Relaxed point defects in Ga2AsP (P-4m2)

Each is one defect in a periodic cell, named by the atoms that it adds and removes. Nearby atoms may have rearranged, and its site needn't be the most stable one. Unless it was free, the lattice is the bulk crystal's, which may come from another functional.

One interstitial S atom (As12Ga24P12S, charge +1, atomic moments summing to 0.5 μB), loosely relaxed in r2SCAN:
49
Lattice="-3.9287 -7.8574 -5.559 3.9287 -7.8574 5.559 -7.8574 3.9287 5.559" pbc="T T T"
P -6.091 -5.94 -2.844
P -2.696 -5.399 -2.636
Ga -5.861 -3.981 -1.559
Ga -2.01 -11.891 -1.49
Ga -5.895 -7.893 -1.503
Ga -1.862 -8.282 -1.287
Ga -1.967 -3.663 -1.282
As -3.915 -7.85 -0.071
As -7.765 -4.049 -0.117
As -11.766 -3.929 -0.003
As -3.983 -3.885 0.031
Ga -7.43 -2.07 1.225
Ga -0.372 -13.701 1.271
Ga -3.94 -9.828 1.381
Ga -7.795 -5.976 1.402
Ga -3.904 -5.897 1.399
Ga -0.02 -5.923 1.439
Ga 0.03 -1.973 1.421
Ga -0.009 -9.851 1.457
Ga -3.87 -1.928 1.451
S -9.25 -2.935 2.407
P -5.892 -9.85 2.739
P -1.988 -9.839 2.74
P -9.788 -6.079 2.723
P 1.944 -9.752 2.785
P -5.856 -5.946 2.76
P -1.972 -5.93 2.763
P -5.756 -1.976 2.824
P -1.915 -2 2.753
Ga -5.88 -11.78 4.103
Ga -5.899 -7.919 4.094
Ga -1.983 -7.887 4.1
Ga 1.966 -7.832 4.121
Ga -5.852 -3.984 4.095
Ga -1.963 -3.961 4.083
Ga -5.88 0.001 4.12
As -0.019 -7.86 5.536
As -7.905 -7.815 5.479
As -3.91 -3.984 5.54
As -0.023 -3.949 5.53
As -3.9 -0.064 5.531
As -3.948 -7.898 5.568
As -7.773 -3.977 5.596
As -7.826 -0.027 5.568
Ga -3.966 -5.922 7.005
Ga -0.162 -5.903 6.958
Ga -3.929 -2.022 6.965
P -5.892 -2.016 8.302
P -2.046 -5.906 8.355

One interstitial Mg atom (As12Ga24MgP12, charge +2), relaxed in r2SCAN:
49
Lattice="-3.9287 -7.8574 -5.559 3.9287 -7.8574 5.559 -7.8574 3.9287 5.559" pbc="T T T"
P -1.961 -9.849 -2.76
P -1.967 -5.912 -2.765
P -5.99 -5.916 -2.695
Ga -1.987 -11.821 -1.446
Ga -5.895 -7.911 -1.401
Ga -1.966 -7.901 -1.422
Ga -5.887 -3.909 -1.422
Ga -1.966 -3.922 -1.434
As -0.01 -11.799 0.009
As -7.844 -7.88 0.039
As -3.927 -7.873 0.015
As 0.001 -7.869 0.006
As -0.006 -3.952 0.007
As -7.865 -3.944 0.016
As -3.924 -3.944 0.003
As -0.018 -0.031 0.013
Ga -3.903 -9.839 1.439
Ga -3.894 -5.905 1.423
Ga -0.014 -5.911 1.445
Ga -3.875 -1.987 1.435
Ga 0.011 -9.817 1.451
Ga -7.885 -5.92 1.454
Ga 0.014 -2.009 1.463
Ga -0.172 -13.768 1.56
Ga -7.694 -1.978 1.571
P -5.882 -5.826 2.733
P -5.893 -9.846 2.784
P -1.954 -9.841 2.781
P 1.964 -9.833 2.786
P -1.964 -5.91 2.792
P 1.949 -5.915 2.785
P -1.943 -1.986 2.796
P -5.79 -1.987 2.853
Ga -5.908 -11.958 4.012
Ga -5.896 -7.729 4.01
Ga -1.935 -7.88 4.098
Ga 1.941 -7.865 4.105
Ga -1.951 -3.951 4.122
Ga -5.872 -3.946 4.179
Ga -5.879 -0.029 4.18
Mg -5.899 -9.842 5.579
As -3.914 -7.882 5.555
As 0.005 -7.889 5.566
As -3.899 -3.95 5.582
As 0.001 -3.944 5.574
Ga -3.965 -5.909 6.994
Ga -0.009 -5.919 6.962
Ga -3.959 -1.989 7.014
P -1.975 -6.005 8.293

One interstitial Mg atom (As12Ga24MgP12), relaxed in r2SCAN:
49
Lattice="-3.9287 -7.8574 -5.559 3.9287 -7.8574 5.559 -7.8574 3.9287 5.559" pbc="T T T"
P -6.143 -5.893 -2.666
Ga -1.96 -7.847 -1.462
Ga -1.948 -3.931 -1.494
Ga -1.965 -11.794 -1.426
Ga -5.931 -7.881 -1.402
Ga -5.948 -3.888 -1.419
As -3.914 -3.918 -0.062
As -3.932 -7.844 -0.006
As -11.768 -3.914 0.007
As -7.907 -3.881 0.01
As -7.836 -7.862 0.088
Ga -3.953 -9.812 1.447
Ga -0.003 -9.815 1.422
Ga -0.005 -5.886 1.443
Ga -7.853 -5.838 1.434
Ga -3.895 -5.85 1.388
Ga -3.822 -1.973 1.401
Ga 0.049 -1.969 1.444
Ga -0.249 -13.752 1.627
Ga -7.636 -1.944 1.622
P -5.856 -5.664 2.69
P -9.831 -1.965 2.709
P -1.977 -9.823 2.753
P -9.79 -5.896 2.793
P -1.97 -5.887 2.778
P 1.955 -5.892 2.793
P -1.913 -1.962 2.78
P -5.891 -9.822 2.855
P -5.655 -1.97 2.863
Ga -5.919 -12.006 3.924
Ga -5.903 -7.641 3.914
Ga -1.972 -7.87 4.093
Ga 1.98 -7.86 4.1
Ga -1.963 -3.925 4.115
Ga -5.833 -3.882 4.182
Ga -5.839 -0.052 4.181
As -3.958 -7.896 5.527
As 0.009 -7.88 5.519
As -7.851 -3.911 5.545
As -7.853 -0.005 5.544
Mg -5.904 -9.822 5.556
As -7.835 -7.88 5.561
As -3.887 -3.941 5.616
As -0.015 -3.928 5.575
Ga -0.082 -5.934 6.944
Ga -3.981 -5.955 6.966
Ga -3.921 -1.98 7.057
P -2.012 -6.126 8.253
P -5.903 -5.891 8.315

One interstitial Mg atom (As12Ga24MgP12, charge +1, atomic moments summing to 0.4 μB), relaxed in r2SCAN:
49
Lattice="-3.9287 -7.8574 -5.559 3.9287 -7.8574 5.559 -7.8574 3.9287 5.559" pbc="T T T"
P -1.948 -9.846 -2.758
P -6.054 -5.915 -2.681
Ga -1.952 -3.933 -1.456
Ga -1.977 -11.816 -1.431
Ga -5.909 -7.907 -1.397
Ga -1.967 -7.886 -1.433
Ga -5.905 -3.909 -1.419
As 0.005 -11.812 0.011
As -3.932 -7.87 0.016
As 0.002 -7.865 0.003
As 0.002 -3.957 0.005
As -7.878 -3.927 0.011
As -3.914 -3.941 -0.021
As -0.003 -0.019 0.014
As -7.84 -7.879 0.064
Ga 0.004 -9.824 1.444
Ga -7.872 -5.889 1.449
Ga -3.9 -5.887 1.417
Ga -3.848 -1.989 1.426
Ga -3.932 -9.839 1.453
Ga -0.01 -5.911 1.453
Ga 0.032 -2.001 1.457
Ga -0.2 -13.772 1.592
Ga -7.672 -1.975 1.592
P -5.875 -5.759 2.724
P -5.895 -9.845 2.828
P -1.967 -9.842 2.772
P 1.961 -9.835 2.776
P -1.97 -5.909 2.792
P 1.954 -5.912 2.794
P -9.824 -1.984 2.762
P -1.926 -1.986 2.794
P -5.732 -1.99 2.856
Ga -5.915 -11.989 3.977
Ga -5.898 -7.7 3.973
Ga -1.952 -7.885 4.102
Ga 1.956 -7.872 4.108
Ga -1.959 -3.949 4.128
Ga -5.859 -3.922 4.182
Ga -5.862 -0.055 4.182
As -3.932 -7.897 5.55
Mg -5.899 -9.842 5.572
As 0.006 -7.893 5.551
As -3.898 -3.952 5.604
As -0.007 -3.949 5.582
Ga -3.971 -5.937 6.986
Ga -0.046 -5.937 6.965
Ga -3.939 -1.991 7.04
P -1.993 -6.073 8.287

One interstitial B atom (As12BGa24P12, charge +3), loosely relaxed in r2SCAN:
49
Lattice="-3.9287 -7.8574 -5.559 3.9287 -7.8574 5.559 -7.8574 3.9287 5.559" pbc="T T T"
P -1.959 -9.935 -2.74
P -6.014 -5.874 -2.703
Ga -5.863 -3.856 -1.502
Ga -1.971 -11.859 -1.404
Ga -1.965 -8.009 -1.403
Ga -5.903 -7.87 -1.421
Ga -1.996 -3.762 -1.346
As -3.937 -7.854 -0.014
As -3.984 -3.955 0.023
As -11.63 -3.862 0.125
As -8.023 -3.9 0.094
B -9.813 -3.27 0.979
Ga -3.927 -9.822 1.395
Ga -0.03 -9.775 1.422
Ga -0.01 -5.89 1.437
Ga -3.882 -1.957 1.438
Ga -7.662 -1.796 1.425
Ga -0.197 -13.566 1.492
Ga -7.865 -5.964 1.509
Ga -3.922 -5.931 1.452
Ga 0.015 -2.005 1.514
P -9.819 -2.184 2.579
P -5.896 -9.775 2.725
P -1.988 -9.774 2.766
P -5.881 -5.9 2.787
P -1.953 -5.867 2.766
P -5.816 -1.973 2.817
P -1.954 -1.955 2.791
Ga -5.894 -11.785 3.881
Ga 1.901 -7.851 4.028
Ga -5.88 -7.863 4.112
Ga -1.911 -7.814 4.09
Ga -5.883 -3.954 4.126
Ga -1.956 -3.925 4.11
Ga -5.888 0.002 4.12
As -7.846 -7.8 5.548
As -3.888 -7.794 5.503
As -7.849 -3.902 5.544
As -3.918 -3.899 5.537
As -3.938 0.017 5.55
As 0.047 -7.86 5.572
As -0.005 -3.935 5.555
As -7.848 0.003 5.551
Ga -3.924 -5.853 6.938
Ga -0.03 -5.877 6.966
Ga -3.932 -1.946 6.956
P -5.88 -5.89 8.282
P -1.991 -5.944 8.291
P -5.868 -1.969 8.317

One interstitial B atom (As12BGa24P12, charge -1), loosely relaxed in r2SCAN:
49
Lattice="-3.9287 -7.8574 -5.559 3.9287 -7.8574 5.559 -7.8574 3.9287 5.559" pbc="T T T"
P -5.802 -5.943 -2.947
P -1.993 -9.762 -2.727
P -2.099 -5.863 -2.365
Ga -5.937 -4.042 -1.612
Ga -5.993 -7.744 -1.491
Ga -1.975 -11.792 -1.426
Ga -2.065 -3.82 -1.253
Ga -2.063 -7.905 -1.249
As -7.98 -3.844 -0.342
As -4.092 -3.865 0.029
As -4.082 -7.874 0.057
As -0.021 -7.867 0.074
As -7.886 -7.759 0.073
As -0.04 -3.861 0.09
Ga -4.024 -9.861 1.433
Ga -0.008 -9.874 1.428
Ga -3.982 -5.852 1.405
Ga -7.959 -5.664 1.36
Ga -0.041 -5.868 1.456
Ga -3.995 -1.926 1.459
Ga -0.038 -1.89 1.509
Ga -7.879 -1.954 2.184
P -5.999 -9.854 2.734
P -1.995 -9.87 2.702
P -5.988 -5.731 2.664
P 1.939 -9.859 2.789
P -2.018 -5.875 2.757
P 1.926 -5.894 2.78
P -2.03 -1.926 2.813
P -5.773 -1.933 3.038
Ga -6.059 -11.96 3.905
Ga -6.04 -7.728 3.879
Ga -1.964 -7.895 4.012
Ga 1.954 -7.86 4.119
Ga -2.008 -3.922 4.114
Ga -5.901 -3.963 4.215
Ga -5.914 0.083 4.232
As -4.047 -8 5.227
As -7.847 -11.781 5.545
As -7.825 -7.869 5.516
As -0.046 -7.868 5.516
As -3.942 -4.04 5.613
As -0.038 -3.961 5.552
B -4.595 -9.852 5.856
Ga -6.644 -9.831 6.427
Ga -4.016 -6.145 6.911
Ga 0.032 -5.936 7.013
Ga -3.993 -1.972 6.956
P -2.043 -6.056 8.186

One interstitial B atom (As12BGa24P12, atomic moments summing to 0.6 μB), loosely relaxed in r2SCAN:
49
Lattice="-3.9287 -7.8574 -5.559 3.9287 -7.8574 5.559 -7.8574 3.9287 5.559" pbc="T T T"
P -5.841 -5.91 -2.897
P -2.004 -9.784 -2.74
P -2.084 -5.873 -2.457
Ga -5.92 -3.991 -1.575
Ga -5.971 -7.761 -1.482
Ga -1.988 -11.793 -1.43
Ga -2.042 -7.917 -1.288
Ga -2.039 -3.828 -1.298
As -7.959 -3.853 -0.239
As -4.045 -7.867 0.044
As -4.047 -3.888 0.02
As -0.014 -0.026 -0.017
As -0.024 -7.863 0.056
As -7.883 -7.775 0.052
As -0.042 -3.883 0.072
Ga -0.016 -9.852 1.436
Ga -4.004 -9.848 1.428
Ga -3.963 -5.866 1.409
Ga -7.949 -5.737 1.414
Ga -3.937 -1.938 1.429
Ga -0.043 -5.878 1.455
Ga -0.046 -1.919 1.503
Ga -7.857 -1.954 2.116
P -5.984 -9.848 2.732
P -1.995 -9.842 2.719
P -5.955 -5.764 2.688
P 1.935 -9.841 2.789
P -2.016 -5.893 2.768
P 1.923 -5.887 2.781
P -2.017 -1.944 2.822
P -5.76 -1.945 2.965
Ga -6.057 -11.927 3.94
Ga -6.038 -7.755 3.916
Ga -1.966 -7.896 4.053
Ga 1.942 -7.848 4.109
Ga -2.01 -3.938 4.119
Ga -5.907 -3.96 4.198
Ga -5.918 0.058 4.219
As -4.034 -7.985 5.339
As -0.035 -7.867 5.522
As -7.846 -7.84 5.517
As -0.042 -3.945 5.547
As -3.948 -4.009 5.6
B -4.758 -9.854 5.743
Ga -6.782 -9.831 6.403
Ga -4.001 -6.058 6.964
Ga 0.026 -5.918 6.997
Ga -3.995 -1.964 6.966
P -2.013 -6.031 8.23

One interstitial B atom (As12BGa24P12, charge +2, atomic moments summing to 0.6 μB), relaxed in r2SCAN:
49
Lattice="-3.9287 -7.8574 -5.559 3.9287 -7.8574 5.559 -7.8574 3.9287 5.559" pbc="T T T"
P -1.966 -9.889 -2.763
P -5.996 -5.865 -2.718
Ga -5.911 -3.853 -1.463
Ga -1.995 -3.861 -1.456
Ga -1.979 -11.817 -1.426
Ga -1.97 -7.957 -1.417
Ga -5.9 -7.863 -1.434
As -7.856 -7.847 -0.003
As -3.938 -7.846 -0.013
As -3.965 -3.937 -0.008
As -11.649 -3.895 0.101
As -8.011 -3.91 0.104
B -9.829 -3.34 1.074
Ga -3.923 -9.814 1.401
Ga -0.012 -9.771 1.436
Ga -3.922 -5.902 1.434
Ga -0.001 -5.884 1.424
Ga -3.884 -1.96 1.421
Ga -7.68 -1.818 1.443
Ga -0.176 -13.587 1.473
Ga -7.855 -5.95 1.496
Ga 0.005 -2.017 1.472
P -9.823 -2.125 2.634
P -5.892 -9.797 2.736
P -1.98 -9.778 2.769
P -5.874 -5.909 2.787
P -1.954 -5.865 2.758
P -5.812 -1.976 2.815
P -1.955 -1.956 2.78
Ga -5.898 -11.803 3.928
Ga -5.884 -7.877 4.117
Ga -1.928 -7.812 4.089
Ga 1.96 -7.814 4.077
Ga -5.885 -3.958 4.125
Ga -1.961 -3.921 4.107
Ga -5.883 -0.001 4.128
As -7.854 -7.795 5.547
As -3.9 -7.805 5.518
As -7.856 -3.904 5.541
As -3.919 -3.909 5.544
As -7.869 -0.011 5.52
As 0.038 -7.857 5.553
As -0.007 -3.928 5.555
Ga -3.931 -5.86 6.958
Ga -0.023 -5.885 6.96
Ga -3.932 -1.953 6.965
P -5.875 -5.863 8.317
P -1.978 -5.942 8.294
P -5.875 -1.948 8.318

One interstitial B atom (As24BGa48P24, charge +1), relaxed in r2SCAN:
97
Lattice="0 7.8574 -11.118 7.8574 11.7861 0 7.8574 -11.7861 0" pbc="T T T"
As 0.069 7.855 -11.088
As 3.871 7.862 -11.1
Ga 7.761 -1.894 -9.71
Ga 3.92 1.945 -9.685
Ga 7.854 1.982 -9.682
Ga 11.775 1.979 -9.684
Ga 4.012 5.836 -9.715
Ga 7.872 5.892 -9.69
Ga 11.764 5.892 -9.695
Ga 7.868 9.814 -9.688
Ga 11.766 9.817 -9.691
Ga 4.011 9.881 -9.708
Ga 7.853 13.727 -9.684
Ga 7.765 17.608 -9.709
B 1.919 7.857 -9.563
P 9.815 -2.106 -8.44
P 5.889 1.962 -8.351
P 1.964 6.039 -8.441
P 5.886 13.747 -8.351
P 5.858 -1.956 -8.329
P 9.816 1.947 -8.343
P 5.921 5.885 -8.335
P 9.822 5.885 -8.337
P 13.714 5.882 -8.335
P 5.918 9.833 -8.328
P 9.819 9.823 -8.338
P 9.816 13.764 -8.348
Ga 5.883 0.014 -6.998
Ga 9.816 -0.025 -7.011
Ga 5.899 3.917 -7.006
Ga 9.817 3.916 -7.004
Ga 13.734 3.915 -7.003
Ga 1.957 3.953 -7.018
Ga 5.897 7.858 -7.01
Ga 9.821 7.856 -7.006
Ga 13.743 7.854 -7.011
Ga 5.894 11.8 -6.996
Ga 9.817 11.797 -7.008
Ga 9.829 -3.923 -6.846
As 3.92 0.003 -5.566
As 7.852 -0.013 -5.572
As 11.782 -0.011 -5.569
As 3.929 3.943 -5.585
As 7.857 3.919 -5.563
As 11.776 3.918 -5.563
As 15.704 3.943 -5.581
As 7.855 7.848 -5.572
As 11.785 7.849 -5.571
As 7.859 11.788 -5.565
As 7.817 -3.929 -5.526
As 3.973 7.864 -5.516
Ga 3.928 1.976 -4.151
Ga 7.849 13.761 -4.15
Ga 7.852 -5.907 -4.114
Ga 3.93 -1.97 -4.147
Ga 7.842 -1.95 -4.107
Ga 11.791 -1.945 -4.101
Ga 7.857 1.956 -4.131
Ga 11.779 1.957 -4.127
Ga 3.931 5.877 -4.115
Ga 7.86 5.888 -4.132
Ga 11.777 5.887 -4.132
Ga 7.846 9.814 -4.146
P 5.883 -5.897 -2.792
P 9.82 -5.897 -2.782
P 5.873 -1.961 -2.776
P 9.816 -1.964 -2.78
P 1.96 1.985 -2.819
P 5.881 1.962 -2.79
P 9.818 1.961 -2.787
P 13.757 1.968 -2.792
P 5.898 5.883 -2.791
P 9.819 5.89 -2.785
P 5.905 9.823 -2.774
P 9.818 9.807 -2.816
Ga 5.9 -3.935 -1.456
Ga 1.967 0.004 -1.536
Ga 5.907 3.927 -1.453
Ga 13.729 3.932 -1.456
Ga 5.878 7.846 -1.457
Ga 9.819 7.86 -1.454
Ga 9.818 -3.93 -1.446
Ga 5.887 0.004 -1.448
Ga 9.817 0.001 -1.448
Ga 13.751 0.001 -1.449
Ga 1.961 3.925 -1.448
Ga 9.816 3.926 -1.447
As 7.842 -7.818 -0.027
As 3.932 -3.965 -0.025
As 7.855 -3.924 -0.007
As 11.781 -3.926 -0.01
As 7.848 -0.003 -0.004
As 11.788 -0.002 -0.006
As 7.858 3.915 -0.004
As 11.778 3.919 -0.007
As 3.934 3.961 -0.024
As 7.847 7.815 -0.027

One interstitial Ni atom (As12Ga24NiP12, charge +4, atomic moments summing to 2.9 μB), loosely relaxed in r2SCAN:
49
Lattice="-3.9287 -7.8574 -5.559 3.9287 -7.8574 5.559 -7.8574 3.9287 5.559" pbc="T T T"
P -5.918 -5.919 -2.758
Ga -5.836 -3.938 -1.476
Ga -1.967 -11.881 -1.386
Ga -5.902 -7.881 -1.43
Ga -1.976 -3.879 -1.384
Ga -1.968 -7.88 -1.325
As -3.958 -7.876 0.013
As -3.945 -3.959 0.027
As -11.769 -3.95 0.02
As -7.885 -3.943 0.015
Ga -0.062 -13.708 1.448
Ga -3.928 -9.843 1.454
Ga -0.009 -9.842 1.461
Ga -7.789 -5.979 1.474
Ga -3.922 -5.924 1.474
Ga -0.014 -5.926 1.469
Ga -3.922 -1.98 1.467
Ga -0.065 -2.049 1.461
Ga -7.793 -1.91 1.477
Ni -9.82 -3.944 1.552
P -5.891 -9.824 2.766
P -1.972 -9.832 2.788
P -9.818 -5.906 2.771
P -5.869 -5.909 2.806
P -1.96 -5.91 2.79
P -9.823 -1.987 2.772
P -5.868 -1.986 2.803
P -1.977 -1.991 2.807
Ga -5.907 -11.802 4.032
Ga -5.881 -7.885 4.113
Ga -1.947 -7.875 4.117
Ga 1.896 -7.886 4.077
Ga -5.892 -3.95 4.137
Ga -1.975 -3.963 4.139
Ga -5.9 -0.016 4.118
As -3.916 -7.856 5.537
As -7.834 -7.849 5.547
As -3.939 -0.038 5.543
As 0.01 -7.876 5.577
As -7.834 -3.951 5.581
As -3.93 -3.947 5.554
As -0.006 -3.932 5.554
As -7.851 -0.051 5.558
Ga -3.919 -5.904 7.01
Ga 0.001 -5.903 7.002
Ga -3.926 -1.994 7.01
P -5.885 -5.92 8.321
P -1.959 -5.924 8.328
P -5.881 -1.989 8.329

One interstitial Ni atom (As24Ga48NiP24), loosely relaxed in r2SCAN:
97
Lattice="0 7.8574 -11.118 7.8574 11.7861 0 7.8574 -11.7861 0" pbc="T T T"
As 11.79 3.928 -11.111
As 3.914 7.859 -11.101
As 11.772 7.857 -11.104
As 7.862 11.786 -11.114
As 11.787 11.783 -11.108
Ga 7.831 -1.954 -9.669
Ga 3.927 1.965 -9.676
Ga 7.858 1.959 -9.684
Ga 11.785 1.963 -9.677
Ga 3.951 5.874 -9.677
Ga 7.865 5.894 -9.684
Ga 11.781 5.89 -9.674
Ga 3.949 9.841 -9.671
Ga 7.866 9.82 -9.679
Ga 11.778 9.824 -9.671
Ga 7.859 13.754 -9.679
Ga 7.83 17.668 -9.678
Ni 1.415 7.861 -9.201
P 5.881 -1.96 -8.33
P 9.862 -1.944 -8.324
P 5.895 1.964 -8.34
P 9.819 1.967 -8.337
P 2.004 5.875 -8.335
P 5.913 5.893 -8.338
P 9.821 5.895 -8.336
P 13.741 5.887 -8.333
P 5.912 9.822 -8.335
P 9.821 9.819 -8.328
P 5.894 13.752 -8.338
P 9.82 13.751 -8.334
Ga 5.883 0.006 -6.996
Ga 9.8 0.015 -6.979
Ga 1.944 3.92 -6.982
Ga 5.894 3.929 -7.003
Ga 9.817 3.931 -7
Ga 13.74 3.925 -6.997
Ga 5.909 7.857 -7.002
Ga 9.83 7.857 -6.99
Ga 13.764 7.856 -7.003
Ga 5.892 11.788 -6.998
Ga 9.819 11.787 -6.994
Ga 9.83 -3.93 -6.893
As 3.925 0 -5.553
As 11.783 -0.003 -5.559
As 3.929 3.933 -5.564
As 7.853 3.928 -5.558
As 11.778 3.928 -5.557
As 15.699 3.93 -5.553
As 7.863 7.859 -5.551
As 11.799 7.851 -5.558
As 7.853 11.79 -5.556
As 7.839 -3.93 -5.521
As 7.841 -0.002 -5.548
As 3.96 7.852 -5.54
Ga 7.85 -5.9 -4.107
Ga 3.936 -1.97 -4.127
Ga 7.847 -1.96 -4.103
Ga 11.788 -1.962 -4.118
Ga 3.932 1.971 -4.126
Ga 7.855 1.97 -4.118
Ga 11.78 1.966 -4.125
Ga 3.935 5.885 -4.112
Ga 7.861 5.891 -4.12
Ga 11.787 5.89 -4.118
Ga 7.859 9.827 -4.119
Ga 7.856 13.751 -4.118
P 5.89 -5.899 -2.769
P 9.823 -5.897 -2.776
P 5.888 -1.962 -2.767
P 9.822 -1.964 -2.776
P 1.971 1.974 -2.788
P 5.893 1.969 -2.777
P 9.82 1.966 -2.776
P 13.744 1.969 -2.78
P 5.902 5.894 -2.775
P 9.824 5.893 -2.774
P 5.894 9.821 -2.777
P 9.831 9.816 -2.789
Ga 1.97 0.002 -1.465
Ga 13.696 0.004 -1.456
Ga 5.897 -3.931 -1.438
Ga 9.827 -3.929 -1.437
Ga 5.88 0.005 -1.436
Ga 9.816 0.001 -1.44
Ga 1.973 3.928 -1.435
Ga 5.902 3.933 -1.438
Ga 9.825 3.931 -1.434
Ga 13.75 3.927 -1.429
Ga 5.897 7.859 -1.433
Ga 9.828 7.861 -1.439
As 7.842 11.79 -0.062
As 7.866 -7.866 0.001
As 3.936 -3.938 -0.005
As 7.863 -3.931 0
As 7.853 0.001 -0.001
As 3.941 3.934 -0.004
As 7.866 7.86 0.001

One interstitial Ni atom (As24Ga48NiP24, charge -1, atomic moments summing to 0.3 μB), loosely relaxed in r2SCAN:
97
Lattice="0 7.8574 -11.118 7.8574 11.7861 0 7.8574 -11.7861 0" pbc="T T T"
As 7.867 -0.009 -11.115
As 7.859 3.927 -11.11
As 11.787 3.932 -11.114
As 3.909 7.854 -11.091
As 7.852 7.854 -11.114
As 11.777 7.859 -11.115
As 7.86 11.782 -11.105
As 11.78 11.782 -11.106
As 7.874 15.721 -11.116
Ga 7.835 -1.96 -9.662
Ga 3.929 1.968 -9.674
Ga 7.857 1.962 -9.676
Ga 11.789 1.964 -9.676
Ga 3.949 5.865 -9.666
Ga 7.871 5.89 -9.671
Ga 11.784 5.897 -9.674
Ga 3.944 9.844 -9.665
Ga 7.866 9.819 -9.67
Ga 11.787 9.819 -9.667
Ga 7.863 13.752 -9.674
Ga 7.83 17.678 -9.669
Ni 1.413 7.862 -9.21
P 5.885 -1.963 -8.328
P 9.863 -1.949 -8.317
P 5.893 1.964 -8.337
P 9.82 1.971 -8.343
P 2.003 5.88 -8.328
P 5.912 5.893 -8.336
P 9.828 5.898 -8.334
P 13.736 5.89 -8.331
P 5.907 9.821 -8.333
P 9.825 9.819 -8.333
P 5.895 13.746 -8.335
P 9.822 13.74 -8.336
Ga 5.886 0.004 -6.997
Ga 9.814 0.017 -6.99
Ga 1.965 3.916 -6.996
Ga 5.896 3.93 -7.008
Ga 9.811 3.933 -7.016
Ga 13.743 3.926 -7.002
Ga 5.91 7.857 -7.002
Ga 9.845 7.858 -6.997
Ga 13.769 7.856 -7.009
Ga 5.891 11.784 -6.998
Ga 9.812 11.783 -7.003
Ga 9.825 -3.93 -6.903
As 3.92 0.002 -5.553
As 3.935 3.931 -5.558
As 7.856 3.926 -5.56
As 11.772 3.931 -5.565
As 15.708 3.931 -5.557
As 11.807 7.845 -5.554
As 7.872 7.859 -5.554
As 7.854 11.784 -5.551
As 7.839 -3.929 -5.522
As 7.846 -0.004 -5.546
As 11.783 -0.005 -5.547
As 3.954 7.851 -5.544
Ga 7.853 -5.898 -4.104
Ga 3.938 -1.973 -4.125
Ga 7.847 -1.963 -4.099
Ga 11.792 -1.968 -4.11
Ga 3.937 1.972 -4.118
Ga 7.856 1.97 -4.111
Ga 11.779 1.972 -4.122
Ga 3.937 5.886 -4.109
Ga 7.858 5.889 -4.118
Ga 11.79 5.887 -4.113
Ga 7.859 9.823 -4.108
Ga 7.859 13.754 -4.117
P 5.892 -5.906 -2.77
P 9.824 -5.893 -2.775
P 5.885 -1.959 -2.768
P 9.822 -1.967 -2.779
P 1.971 1.969 -2.787
P 5.895 1.957 -2.77
P 9.82 1.965 -2.774
P 13.741 1.989 -2.791
P 5.899 5.897 -2.774
P 9.821 5.888 -2.78
P 5.89 9.816 -2.772
P 9.833 9.819 -2.787
Ga 5.906 -3.933 -1.452
Ga 1.963 0.002 -1.462
Ga 13.705 0.015 -1.48
Ga 9.835 7.857 -1.45
Ga 9.82 -3.928 -1.44
Ga 5.874 0 -1.431
Ga 9.817 -0.003 -1.446
Ga 1.974 3.927 -1.443
Ga 5.909 3.931 -1.449
Ga 9.819 3.931 -1.439
Ga 13.748 3.93 -1.429
Ga 5.901 7.858 -1.436
As 15.687 0.004 -0.062
As 3.944 -3.939 -0.011
As 3.945 3.933 -0.009
